Relaxed point defects in Rb2NbTaO6 (P4mm)

Each is one defect in a periodic cell, named by the atoms that it adds and removes. Nearby atoms may have rearranged, and its site needn't be the most stable one. Unless it was free, the lattice is the bulk crystal's, which may come from another functional.

O in place of one Nb atom (Nb7O49Rb16Ta8, charge -5), loosely relaxed in r2SCAN:
80
Lattice="-11.322 0 0 0 -11.322 0 -5.661 -5.661 8.486" pbc="T T T"
Rb -8.594 -11.318 0.05
Rb -2.724 -11.32 0.06
Rb -11.324 -8.597 0.06
Rb -11.326 -2.727 0.05
O -9.736 -9.739 1.918
O -1.588 -9.736 1.927
O -9.746 -1.577 1.911
O -1.58 -1.583 1.924
O -4.286 -9.893 2.042
O -7.054 -7.066 1.969
O -4.257 -7.064 1.964
O -1.428 -7.036 2.042
O -9.886 -4.286 2.035
O -7.055 -4.266 1.968
O -4.255 -4.267 1.97
O -7.035 -1.435 2.035
O -7.037 -9.891 2.05
O -9.885 -7.031 2.053
Nb -5.66 -5.661 2.118
O -1.43 -4.284 2.051
O -4.289 -1.435 2.053
Nb -5.661 -11.318 2.244
Ta -8.497 -8.495 2.231
Ta -2.83 -8.488 2.243
Nb -11.322 -5.658 2.244
Ta -8.498 -2.82 2.219
Ta -2.825 -2.823 2.231
O -11.256 -11.359 3.253
O -5.657 -5.664 4.044
Rb -11.319 -14.001 4.113
Rb -13.991 -11.324 4.105
Rb -8.636 -11.323 4.118
O -5.662 -11.318 4.109
Rb -11.318 -8.651 4.107
O -8.494 -8.487 4.139
O -2.829 -8.492 4.148
O -11.324 -5.656 4.11
O -8.489 -2.832 4.126
O -2.835 -2.828 4.139
Rb -5.66 -8.478 4.199
Rb -8.48 -5.661 4.2
Rb -2.843 -5.662 4.199
Rb -5.661 -2.841 4.2
O -11.335 -11.313 4.618
O -7.069 -12.742 6.234
O -4.24 -12.74 6.248
O -7.071 -9.911 6.247
O -4.231 -9.919 6.235
O -12.724 -7.091 6.235
O -9.902 -7.082 6.247
O -7.087 -7.108 6.199
O -4.216 -7.103 6.215
O -9.9 -4.253 6.234
O -12.732 -4.249 6.248
O -7.09 -4.229 6.197
O -4.213 -4.235 6.199
O -9.87 -12.774 6.348
Nb -5.677 -5.645 6.317
Ta -14.158 -14.143 6.414
Ta -8.507 -14.136 6.408
O -12.759 -12.783 6.359
Nb -5.667 -11.316 6.439
O -12.766 -9.879 6.378
O -9.861 -9.885 6.358
Ta -14.161 -8.482 6.418
Ta -8.502 -8.487 6.413
Nb -11.327 -5.654 6.439
Nb -11.344 -11.304 6.475
O -5.658 -5.663 8.097
O -8.487 -14.156 8.264
O -14.158 -14.148 8.274
O -5.665 -11.318 8.301
O -14.149 -8.494 8.281
O -8.495 -8.486 8.275
O -11.324 -5.656 8.301
O -11.322 -11.32 8.424
Rb -11.32 -14.156 8.477
Rb -14.164 -11.325 8.475
Rb -8.488 -11.324 8.477
Rb -11.319 -8.481 8.475

O in place of one Nb atom (Nb7O49Rb16Ta8, charge -2, atomic moments summing to 0.9 μB), loosely relaxed in r2SCAN:
80
Lattice="-11.322 0 0 0 -11.322 0 -5.661 -5.661 8.486" pbc="T T T"
Rb -5.669 -8.513 0
Rb -8.513 -5.661 0.003
Rb -8.6 -11.341 0.086
Rb -2.74 -11.279 0.062
Rb -11.345 -8.592 0.081
Rb -11.279 -2.743 0.059
O -9.793 -9.792 2.036
O -4.3 -9.843 2.049
O -1.578 -9.686 1.974
O -7.055 -7.057 2.016
O -4.261 -6.973 1.959
O -1.462 -6.973 2.043
O -9.85 -4.3 2.046
O -6.996 -4.244 1.962
O -1.385 -4.15 2.03
O -9.696 -1.576 1.988
O -6.977 -1.456 2.041
O -4.14 -1.378 2.032
O -7.049 -9.897 2.056
O -9.894 -7.054 2.053
O -4.196 -4.194 2.06
O -12.626 -12.688 2.187
Nb -5.686 -11.312 2.236
Nb -11.321 -5.681 2.236
Nb -5.73 -5.709 2.232
Ta -2.894 -2.887 2.236
Ta -8.544 -8.536 2.261
Ta -2.868 -8.477 2.257
Ta -8.489 -2.859 2.254
O -11.705 -11.666 2.522
O -11.498 -11.51 3.828
Rb -8.629 -11.342 4.136
O -5.68 -11.322 4.096
Rb -11.347 -8.625 4.141
O -11.334 -5.669 4.096
O -5.665 -5.662 4.096
O -2.839 -2.832 4.101
Rb -5.664 -14.147 4.236
Rb -2.856 -11.304 4.214
O -8.496 -8.484 4.157
Rb -5.687 -8.508 4.249
O -2.87 -8.457 4.152
Rb -14.147 -5.656 4.248
Rb -8.511 -5.676 4.241
Rb -11.302 -2.861 4.217
O -8.459 -2.866 4.15
O -9.94 -12.73 6.229
O -7.097 -12.731 6.249
O -12.729 -9.943 6.23
O -12.728 -7.1 6.248
O -7.112 -7.109 6.232
O -4.219 -7.106 6.248
O -7.101 -4.225 6.244
O -4.224 -4.22 6.235
O -12.741 -12.743 6.263
O -4.243 -12.744 6.281
O -9.928 -9.928 6.254
O -7.1 -9.913 6.277
O -4.25 -9.914 6.26
O -9.915 -7.101 6.28
O -9.912 -4.252 6.262
O -12.748 -4.245 6.285
Ta -8.492 -14.154 6.406
Ta -14.158 -8.488 6.407
Ta -8.479 -8.491 6.432
Nb -5.662 -5.655 6.375
Ta -14.152 -14.164 6.458
Nb -11.337 -11.328 6.549
Nb -5.669 -11.331 6.47
Nb -11.32 -5.678 6.471
O -5.679 -5.674 8.15
O -14.144 -14.133 8.307
O -8.541 -14.102 8.254
O -5.672 -11.319 8.324
O -14.106 -8.534 8.257
O -8.479 -8.472 8.317
O -11.328 -5.662 8.326
O -11.322 -11.316 8.367
Rb -8.476 -11.307 8.475
Rb -11.311 -8.476 8.483

O in place of one Nb atom (Nb7O49Rb16Ta8, charge -4, atomic moments summing to 0.9 μB), loosely relaxed in r2SCAN:
80
Lattice="-11.322 0 0 0 -11.322 0 -5.661 -5.661 8.486" pbc="T T T"
Rb -8.59 -11.318 0.064
Rb -2.725 -11.323 0.076
Rb -11.321 -8.596 0.076
Rb -11.327 -2.732 0.063
O -1.598 -9.728 1.939
O -9.735 -1.593 1.911
O -7.042 -9.892 2.048
O -4.292 -9.887 2.043
O -9.746 -9.761 1.987
O -7.049 -7.064 1.973
O -4.269 -7.052 1.952
O -1.435 -7.031 2.043
O -9.877 -4.296 2.035
O -7.042 -4.279 1.95
O -4.258 -4.273 1.974
O -1.429 -4.279 2.048
O -1.558 -1.574 1.992
O -7.027 -1.444 2.036
O -9.886 -7.043 2.051
O -4.279 -1.436 2.051
Nb -5.664 -11.316 2.24
Ta -8.501 -8.494 2.243
Ta -2.837 -8.481 2.248
Nb -11.325 -5.655 2.241
Nb -5.656 -5.664 2.182
Ta -8.485 -2.834 2.224
Ta -2.826 -2.819 2.243
O -11.256 -11.344 3.112
Rb -11.304 -14.049 4.127
Rb -14.053 -11.311 4.128
Rb -8.592 -11.339 4.13
O -5.666 -11.318 4.107
Rb -11.332 -8.589 4.131
O -8.484 -8.478 4.143
O -11.324 -5.654 4.106
O -5.659 -5.661 4.073
O -8.477 -2.845 4.129
O -2.843 -2.837 4.143
Rb -5.662 -8.486 4.21
O -2.84 -8.481 4.153
Rb -8.488 -5.662 4.21
Rb -2.835 -5.66 4.209
Rb -5.66 -2.833 4.209
O -11.35 -11.304 4.451
O -7.069 -12.744 6.24
O -4.236 -9.914 6.241
O -12.728 -7.085 6.241
O -7.097 -7.109 6.215
O -4.221 -7.098 6.229
O -9.899 -4.253 6.24
O -7.089 -4.229 6.214
O -4.212 -4.224 6.214
O -9.883 -12.76 6.312
O -12.732 -12.748 6.282
O -4.229 -12.734 6.251
O -12.751 -9.892 6.343
O -9.896 -9.91 6.281
O -7.084 -9.915 6.251
O -9.908 -7.091 6.251
Nb -5.675 -5.647 6.347
O -12.727 -4.237 6.252
Ta -14.159 -14.152 6.407
Ta -8.503 -14.14 6.408
Nb -5.664 -11.32 6.447
Ta -14.164 -8.48 6.417
Ta -8.493 -8.486 6.408
Nb -11.323 -5.657 6.448
Nb -11.338 -11.307 6.499
O -5.659 -5.662 8.123
O -14.142 -14.134 8.264
O -8.499 -14.143 8.26
O -5.665 -11.319 8.306
O -14.136 -8.507 8.273
O -8.509 -8.5 8.266
O -11.323 -5.656 8.306
O -11.319 -11.323 8.356
Rb -11.322 -14.162 8.479
Rb -14.167 -11.329 8.477
Rb -8.482 -11.322 8.479
Rb -11.316 -8.477 8.477

Rb in place of one O atom (Nb8O47Rb17Ta8, charge +3), loosely relaxed in r2SCAN:
80
Lattice="-11.322 0 0 0 -11.322 0 -5.661 -5.661 8.486" pbc="T T T"
Rb -2.829 -11.284 0.047
Rb -2.829 -5.71 0.049
Rb -11.28 -2.836 0.049
Rb -5.707 -2.836 0.049
O -2.839 -2.836 0.205
Ta -8.47 -8.493 1.481
O -7.152 -9.852 1.992
O -4.264 -9.897 2.013
O -1.412 -9.9 2.028
O -9.85 -9.848 2.004
O -9.853 -7.151 1.994
O -7.154 -7.152 1.993
O -4.262 -7.096 2.022
O -1.413 -7.092 2.016
O -9.901 -4.26 2.013
O -7.097 -4.261 2.024
O -9.902 -1.41 2.027
O -7.097 -1.41 2.016
O -4.253 -4.25 2.114
O -1.428 -4.245 2.122
O -4.249 -1.423 2.121
O -1.43 -1.427 2.118
Nb -11.291 -11.303 2.229
Nb -5.665 -11.334 2.233
Ta -2.839 -8.505 2.182
Nb -11.31 -5.689 2.23
Nb -5.644 -5.656 2.231
Ta -8.492 -2.846 2.182
Ta -2.8 -2.823 2.248
O -2.851 -8.494 4.043
O -8.497 -2.836 4.044
O -11.271 -11.266 4.074
O -5.719 -11.272 4.078
O -11.27 -5.721 4.074
O -5.717 -5.712 4.076
Rb -8.487 -11.485 4.245
Rb -2.83 -11.276 4.227
Rb -11.5 -8.495 4.244
Rb -8.535 -8.504 4.166
Rb -5.534 -8.494 4.24
Rb -2.83 -5.714 4.23
Rb -8.485 -5.52 4.238
Rb -11.27 -2.836 4.227
Rb -5.708 -2.836 4.229
O -2.838 -2.835 4.183
Ta -14.131 -14.153 6.133
O -12.747 -12.745 6.231
O -4.247 -12.744 6.245
O -12.747 -4.243 6.247
O -4.251 -4.249 6.24
O -9.897 -12.741 6.284
O -7.095 -12.745 6.273
O -12.743 -9.899 6.285
O -4.255 -9.896 6.271
O -9.849 -9.846 6.333
O -7.154 -7.152 6.342
O -12.746 -7.092 6.275
O -4.255 -7.098 6.284
O -9.899 -4.254 6.271
O -7.095 -4.254 6.284
O -7.152 -9.852 6.353
O -9.851 -7.152 6.357
Ta -8.49 -14.164 6.471
Nb -11.304 -11.314 6.475
Nb -5.657 -11.336 6.475
Ta -14.158 -8.501 6.472
Nb -11.314 -5.68 6.477
Nb -5.649 -5.66 6.476
Ta -8.477 -8.499 6.882
O -14.15 -14.157 8.16
O -8.497 -14.156 8.327
O -11.329 -11.325 8.314
O -5.664 -11.327 8.315
O -14.162 -8.494 8.329
O -11.33 -5.66 8.316
O -5.663 -5.658 8.319
Rb -11.262 -14.156 8.413
Rb -5.719 -14.158 8.419
Rb -14.152 -11.269 8.414
Rb -14.153 -5.725 8.419

Ta in place of one O atom (Nb8O47Rb16Ta9, charge +3), loosely relaxed in r2SCAN:
80
Lattice="-11.322 0 0 0 -11.322 0 -5.661 -5.661 8.486" pbc="T T T"
Rb -5.799 -8.533 -0.001
Rb -0.146 -8.333 0.025
Rb -2.831 -5.655 0.029
Ta -9.478 -10.318 1.089
O -9.766 -12.141 1.917
O -7.662 -9.984 1.949
O -7.089 -1.393 1.868
O -4.352 -9.839 2.006
O -7.049 -7.098 2.026
O -7.119 -4.229 2.019
O -9.962 -4.114 1.993
O -1.411 -1.483 2.005
O -4.232 -1.391 2.039
Nb -5.61 -11.4 2.146
O -1.483 -9.871 2.089
O -4.259 -7.058 2.057
O -1.45 -7.062 2.083
O -9.909 -7.027 2.117
O -4.268 -4.208 2.059
O -1.448 -4.23 2.063
Ta -8.421 -2.862 2.105
Ta -2.885 -8.468 2.23
Nb -5.613 -5.654 2.206
Nb -11.338 -5.605 2.236
Ta -2.821 -2.872 2.188
Nb -11.583 -11.314 2.504
Ta -8.489 -8.235 2.541
O -8.516 -2.736 3.932
O -5.744 -11.3 3.971
O -2.878 -8.537 4.093
O -5.686 -5.666 4.078
O -11.277 -5.615 4.087
O -2.83 -2.821 4.095
Rb -5.724 -14.109 4.225
Rb -14.112 -5.71 4.206
Rb -11.275 -14.135 4.264
Rb -2.929 -11.369 4.29
O -11.333 -11.294 4.325
Rb -11.327 -8.49 4.267
Rb -5.667 -8.528 4.277
Rb -8.441 -5.53 4.293
Rb -8.485 -11.332 4.358
O -8.512 -8.462 4.359
O -4.249 -4.272 5.991
O -12.658 -7.211 6.133
O -4.26 -9.943 6.228
O -4.233 -7.115 6.223
O -12.728 -4.264 6.199
O -9.867 -4.216 6.234
O -7.079 -15.519 6.323
Ta -14.151 -14.221 6.275
O -9.92 -12.769 6.349
O -4.288 -12.775 6.299
O -7.118 -12.725 6.331
O -12.77 -9.986 6.283
O -9.839 -7.069 6.293
Nb -5.58 -5.639 6.34
O -12.805 -12.811 6.368
O -9.904 -9.899 6.394
O -7.072 -9.885 6.355
Ta -14.125 -8.601 6.355
O -7.057 -7.053 6.378
Nb -11.183 -5.668 6.372
Nb -11.286 -11.337 6.537
Nb -5.648 -11.333 6.531
Ta -8.436 -8.497 6.546
Ta -8.475 -14.139 6.552
Rb -13.76 -6.034 7.97
O -16.568 -16.675 8.238
O -14.482 -14.605 8.184
O -14.167 -8.578 8.25
O -11.221 -5.637 8.251
O -8.544 -14.152 8.401
O -11.341 -11.33 8.413
O -5.652 -11.273 8.379
Rb -11.303 -8.507 8.437
O -8.488 -8.479 8.439
Rb -8.402 -16.966 8.481
Rb -14.163 -11.418 8.472
Rb -16.931 -8.371 8.477

Ta in place of one O atom (Nb8O47Rb16Ta9, charge +5), loosely relaxed in r2SCAN:
80
Lattice="-11.322 0 0 0 -11.322 0 -5.661 -5.661 8.486" pbc="T T T"
Rb -2.822 -11.315 0.023
Rb -5.662 -8.516 0.013
Rb -8.521 -5.665 0.01
Rb -2.83 -5.731 0.006
Nb -10.996 -11.328 1.776
Ta -2.913 -2.974 1.898
O -1.267 -1.643 1.888
O -7.114 -9.869 2.027
O -1.351 -7.245 2.019
O -9.857 -4.271 2.038
O -7.023 -4.276 2.042
O -4.256 -4.278 2.043
O -1.452 -4.344 2.019
O -9.773 -1.424 2
O -7.037 -1.449 1.972
O -4.155 -1.408 2.036
O -9.87 -9.86 2.095
O -4.201 -9.885 2.056
O -9.841 -7.126 2.062
O -7.051 -7.094 2.107
O -4.227 -7.053 2.071
Nb -5.714 -11.344 2.177
Nb -11.322 -5.719 2.219
Ta -8.432 -2.896 2.203
Ta -2.947 -8.388 2.25
Nb -5.724 -5.67 2.298
Ta -8.438 -8.447 2.351
O -12.707 -10.486 2.656
Ta -12.854 -12.198 3.592
O -2.627 -13.904 3.886
O -5.839 -11.311 4.016
O -8.411 -2.836 4.05
O -2.856 -8.376 4.097
O -11.316 -5.727 4.067
Rb -5.621 -14.093 4.227
O -8.477 -8.489 4.21
O -5.674 -5.655 4.174
Rb -14.111 -5.599 4.237
Rb -11.078 -3.056 4.231
Rb -8.542 -11.374 4.276
Rb -11.356 -8.52 4.263
Rb -5.679 -8.492 4.305
Rb -8.517 -5.637 4.29
Rb -3.44 -10.849 4.489
O -12.602 -12.446 5.556
O -12.679 -15.448 6.197
O -4.191 -4.165 6.228
Ta -14.173 -14.151 6.334
O -9.934 -12.747 6.344
O -7.091 -12.739 6.32
O -4.215 -12.656 6.251
O -12.769 -9.878 6.327
O -9.934 -9.912 6.287
O -7.142 -9.907 6.334
O -9.894 -7.108 6.318
O -7.084 -7.083 6.314
O -12.754 -7.029 6.3
O -4.234 -6.99 6.324
O -9.842 -4.248 6.304
O -7.035 -4.214 6.312
Ta -8.461 -8.45 6.412
Nb -5.651 -5.659 6.355
Ta -8.474 -14.185 6.54
O -4.331 -9.764 6.452
Nb -11.316 -5.662 6.471
Nb -11.236 -11.257 6.614
Nb -5.738 -11.344 6.571
Ta -14.131 -8.457 6.557
O -14.057 -14.037 8.137
O -5.688 -5.663 8.333
O -11.317 -5.631 8.313
Rb -14.056 -16.887 8.398
O -8.447 -14.192 8.396
O -11.372 -11.358 8.429
O -5.694 -11.37 8.399
O -8.509 -8.523 8.377
O -14.119 -8.443 8.395
Rb -16.907 -14.146 8.463
Rb -16.947 -8.558 8.463
Rb -11.334 -8.461 8.467

Ta in place of one O atom (Nb8O47Rb16Ta9, charge +7), loosely relaxed in r2SCAN:
80
Lattice="-11.322 0 0 0 -11.322 0 -5.661 -5.661 8.486" pbc="T T T"
O -2.815 -2.865 0.046
Rb -8.44 -0.015 0.017
Rb -2.825 -11.273 0.062
Ta -8.496 -8.256 1.672
Nb -11.335 -11.415 1.912
O -7.023 -4.288 1.94
O -9.9 -4.242 1.907
O -4.353 -9.855 2.027
O -7.06 -7.09 1.992
O -4.249 -7.042 2.023
O -1.43 -7.05 2.031
O -1.386 -4.191 2.045
O -6.997 -1.385 1.981
O -9.853 -1.337 2.003
O -12.679 -12.717 2.117
O -1.466 -9.912 2.096
O -9.844 -7.02 2.08
O -4.192 -4.214 2.115
Ta -8.46 -2.987 2.059
O -4.129 -1.428 2.091
Ta -2.851 -8.532 2.212
Nb -11.353 -5.648 2.218
Ta -2.783 -2.931 2.201
Nb -5.486 -11.487 2.253
O -10.133 -9.549 2.339
Nb -5.587 -5.674 2.275
O -7.821 -9.641 2.853
O -8.451 -3.074 3.909
O -11.304 -5.59 4.044
O -5.571 -11.37 4.117
O -10.809 -11.209 4.102
Ta -9.452 -9.895 4.128
O -2.915 -8.473 4.077
O -5.659 -5.662 4.148
Rb -11.184 -14.119 4.204
Rb -8.101 -12.044 4.236
Rb -14.034 -11.291 4.217
Rb -5.692 -8.483 4.223
Rb -14.135 -5.715 4.247
Rb -8.469 -5.714 4.244
O -14.095 -2.857 4.188
Rb -5.653 -2.909 4.241
Rb -11.676 -8.222 4.259
O -7.859 -9.514 5.4
O -10.123 -9.682 6.006
Ta -14.039 -14.195 6.169
O -12.703 -12.745 6.244
O -4.324 -9.861 6.246
O -9.904 -7.053 6.243
O -15.456 -12.774 6.313
O -9.828 -12.7 6.316
O -12.798 -9.897 6.264
O -12.771 -7.024 6.339
O -4.281 -7.039 6.328
O -12.702 -4.214 6.282
O -9.887 -4.227 6.332
O -4.208 -4.224 6.298
O -7.015 -12.78 6.351
Nb -5.473 -11.489 6.418
Ta -14.157 -8.534 6.45
O -7.095 -7.061 6.424
Nb -5.562 -5.617 6.417
O -7.062 -4.259 6.351
Nb -11.301 -11.375 6.486
Nb -11.348 -5.637 6.544
Ta -8.474 -14.233 6.582
Ta -8.521 -8.241 6.684
O -5.659 -11.291 8.239
O -14.103 -14.204 8.316
O -11.257 -11.282 8.296
O -14.162 -8.498 8.311
O -8.489 -14.174 8.412
Rb -14.108 -11.277 8.38
Rb -5.628 -8.53 8.436
O -11.307 -5.636 8.382
O -16.936 -16.928 8.451
Rb -11.272 -14.134 8.469
Rb -5.691 -14.128 8.484
Rb -8.444 -11.34 8.455
Rb -11.339 -8.511 8.476

Ta in place of one O atom (Nb8O47Rb16Ta9, charge +4, atomic moments summing to 0.8 μB), loosely relaxed in r2SCAN:
80
Lattice="-11.322 0 0 0 -11.322 0 -5.661 -5.661 8.486" pbc="T T T"
Rb -5.804 -8.536 0.003
Rb -0.166 -8.312 0.006
Rb -2.824 -5.658 0.027
Ta -9.496 -10.31 1.023
O -9.778 -12.1 1.895
O -7.728 -9.975 1.933
O -7.09 -1.392 1.863
O -4.351 -9.842 2.005
O -7.106 -4.239 2.023
O -9.956 -4.124 1.991
O -1.405 -1.475 2.033
O -4.22 -1.401 2.045
Nb -5.593 -11.414 2.139
O -1.481 -9.875 2.094
O -7.052 -7.1 2.062
O -4.264 -7.057 2.062
O -1.453 -7.06 2.084
O -9.912 -7.039 2.109
O -4.26 -4.211 2.066
O -1.446 -4.225 2.066
Ta -8.405 -2.877 2.096
Ta -2.888 -8.464 2.232
Nb -11.34 -5.6 2.237
Nb -5.597 -5.646 2.219
Ta -2.823 -2.881 2.193
Nb -11.597 -11.318 2.499
Ta -8.483 -8.214 2.541
O -8.515 -2.735 3.918
O -5.748 -11.3 3.96
O -2.878 -8.538 4.092
O -5.682 -5.662 4.087
O -11.273 -5.617 4.083
O -2.83 -2.825 4.103
Rb -5.731 -14.102 4.235
Rb -14.101 -5.72 4.218
Rb -11.265 -14.141 4.266
Rb -2.939 -11.364 4.293
O -11.354 -11.308 4.306
Rb -8.487 -11.331 4.346
Rb -11.322 -8.494 4.267
Rb -5.662 -8.535 4.281
O -8.497 -8.438 4.35
Rb -8.445 -5.521 4.297
O -4.255 -4.272 5.997
O -12.655 -7.222 6.128
Ta -14.141 -14.215 6.247
O -4.263 -9.938 6.228
O -4.245 -7.098 6.236
O -12.738 -4.26 6.208
O -9.871 -4.215 6.236
O -7.079 -15.523 6.328
O -9.925 -12.769 6.348
O -4.287 -12.775 6.302
O -7.124 -12.721 6.33
O -12.77 -9.995 6.283
O -9.837 -7.071 6.296
Nb -5.576 -5.642 6.319
O -12.808 -12.811 6.363
O -9.907 -9.901 6.387
O -7.077 -9.881 6.354
Ta -14.112 -8.617 6.354
O -7.061 -7.049 6.379
Nb -11.17 -5.673 6.375
Nb -5.648 -11.331 6.533
Ta -8.475 -14.138 6.556
Nb -11.275 -11.34 6.553
Ta -8.426 -8.497 6.559
Rb -13.737 -6.059 7.963
O -14.497 -14.604 8.198
O -14.162 -8.589 8.249
O -16.582 -16.657 8.261
O -11.212 -5.641 8.254
O -8.551 -14.151 8.403
O -11.34 -11.337 8.424
O -5.652 -11.265 8.377
Rb -11.297 -8.51 8.434
Rb -8.397 -16.963 8.481
Rb -14.163 -11.425 8.471
O -8.479 -8.478 8.452
Rb -16.925 -8.369 8.479

Ta in place of one O atom (Nb8O47Rb16Ta9, charge +6, atomic moments summing to 0.8 μB), loosely relaxed in r2SCAN:
80
Lattice="-11.322 0 0 0 -11.322 0 -5.661 -5.661 8.486" pbc="T T T"
Rb -8.448 -11.332 0.036
Rb -0.031 -8.461 0.008
O -2.805 -2.853 0.04
Rb -2.814 -11.282 0.091
Ta -8.507 -8.256 1.676
O -9.912 -4.258 1.871
O -7.026 -4.294 1.897
O -4.359 -9.853 2.038
O -7.073 -7.076 1.984
O -9.874 -7.011 2.003
O -4.248 -7.043 2.009
O -1.446 -7.044 2.029
O -1.395 -4.182 2.047
Ta -8.463 -3.014 2.033
O -9.867 -1.364 2.009
O -7.004 -1.398 1.971
Nb -11.305 -11.399 2.051
O -1.462 -9.891 2.097
O -4.193 -4.199 2.1
O -4.147 -1.418 2.091
O -12.681 -12.698 2.156
Ta -2.854 -8.527 2.218
Nb -11.36 -5.65 2.207
Ta -2.787 -2.918 2.21
Nb -5.512 -11.477 2.255
O -10.029 -9.623 2.278
Nb -5.589 -5.674 2.26
O -7.727 -9.633 2.855
O -8.469 -3.139 3.873
O -11.301 -5.593 4.033
O -5.594 -11.374 4.119
O -10.88 -11.107 4.08
Ta -9.309 -9.827 4.135
O -2.913 -8.466 4.085
O -5.666 -5.654 4.1
Rb -8.13 -12.11 4.229
Rb -14.062 -11.282 4.221
Rb -5.682 -8.451 4.237
Rb -11.64 -8.246 4.249
O -14.109 -2.852 4.187
Rb -5.668 -2.921 4.248
Rb -11.186 -2.814 4.21
Rb -8.478 -5.756 4.25
Rb -14.148 -5.709 4.253
O -7.745 -9.609 5.498
O -10.048 -9.715 6.03
Ta -14.048 -14.186 6.178
O -12.713 -12.74 6.216
O -12.791 -9.882 6.247
O -4.324 -9.858 6.239
O -15.482 -12.761 6.307
O -9.838 -12.73 6.3
O -12.773 -7.02 6.332
O -9.915 -7.049 6.319
O -4.278 -7.032 6.33
O -12.713 -4.209 6.281
O -9.895 -4.236 6.34
O -4.216 -4.213 6.304
O -7.027 -12.8 6.368
Nb -5.508 -11.471 6.401
Nb -11.288 -11.358 6.43
Ta -14.161 -8.525 6.432
O -7.098 -7.061 6.415
O -7.075 -4.265 6.361
Nb -5.565 -5.613 6.527
Ta -8.479 -14.24 6.598
Nb -11.348 -5.643 6.559
Ta -8.512 -8.264 6.676
O -11.255 -11.275 8.242
O -5.69 -11.268 8.221
O -14.101 -14.195 8.318
Rb -14.108 -11.286 8.344
O -14.165 -8.497 8.297
O -8.5 -14.18 8.428
Rb -8.46 -11.334 8.444
Rb -16.953 -8.51 8.447
O -11.327 -5.62 8.401
O -16.926 -16.917 8.465
Rb -11.285 -14.117 8.465
Rb -11.335 -8.513 8.466

Ta in place of one Rb atom (Nb8O48Rb15Ta9, charge +4), loosely relaxed in r2SCAN:
80
Lattice="-11.322 0 0 0 -11.322 0 -5.661 -5.661 8.486" pbc="T T T"
Rb -2.826 -11.322 0.021
Rb -11.257 -8.542 0.014
Rb -5.72 -8.545 0
Rb -8.49 -5.668 0.009
Rb -2.827 -5.661 0.027
Rb -11.252 -2.786 0.002
Ta -8.481 -11.334 0.607
O -9.704 -12.58 1.894
O -9.707 -10.082 1.898
O -7.247 -10.084 1.893
O -7.242 -1.266 1.885
O -4.295 -9.912 2.032
O -1.357 -9.914 2.035
O -9.874 -7.167 2.036
O -7.091 -7.165 2.031
O -9.875 -4.162 2.03
O -7.091 -4.169 2.028
O -4.288 -1.419 2.031
O -1.357 -1.419 2.028
O -4.244 -7.102 2.064
O -1.41 -7.097 2.065
O -4.246 -4.228 2.059
O -1.402 -4.232 2.065
Ta -2.842 -8.449 2.202
Nb -11.35 -5.652 2.217
Nb -5.661 -5.652 2.214
Ta -2.843 -2.853 2.2
Nb -11.388 -11.322 2.305
Nb -5.597 -11.321 2.309
Ta -8.493 -8.452 2.342
Ta -8.491 -2.87 2.34
O -5.733 -5.654 4.045
O -11.313 -11.321 4.126
O -5.675 -11.318 4.122
O -2.837 -8.527 4.08
O -11.259 -5.656 4.054
Rb -2.84 -5.652 4.11
O -2.835 -2.785 4.068
O -8.494 -8.504 4.165
O -8.491 -2.812 4.157
Rb -11.279 -14.111 4.265
Rb -5.704 -14.111 4.275
Rb -11.28 -8.533 4.254
Rb -5.705 -8.529 4.27
Rb -14.149 -11.321 4.357
Rb -8.489 -11.325 4.393
Rb -8.496 -5.663 4.365
O -12.725 -7.07 5.953
O -4.283 -7.067 5.978
O -12.722 -4.232 5.973
O -4.284 -4.229 5.976
Ta -14.118 -14.287 6.337
Ta -14.149 -8.398 6.318
O -9.925 -15.552 6.408
O -7.063 -15.563 6.429
O -15.553 -12.784 6.408
O -12.801 -12.801 6.408
O -9.92 -12.733 6.39
O -7.086 -12.731 6.379
O -9.931 -9.884 6.375
O -7.096 -9.879 6.391
O -15.547 -9.832 6.398
O -12.792 -9.83 6.42
O -7.073 -7.053 6.417
O -9.948 -7.05 6.436
Nb -11.432 -5.698 6.384
Nb -5.516 -5.661 6.406
Ta -8.486 -14.203 6.598
Nb -5.635 -11.361 6.584
Nb -11.297 -11.325 6.576
Ta -8.453 -8.477 6.588
O -14.149 -15.058 8.135
O -14.151 -7.582 8.113
O -16.156 -5.661 8.22
O -12.152 -5.665 8.192
O -11.349 -11.317 8.425
O -5.64 -11.32 8.43
O -8.495 -14.162 8.461
O -8.492 -8.475 8.454
Rb -11.38 -8.447 8.482
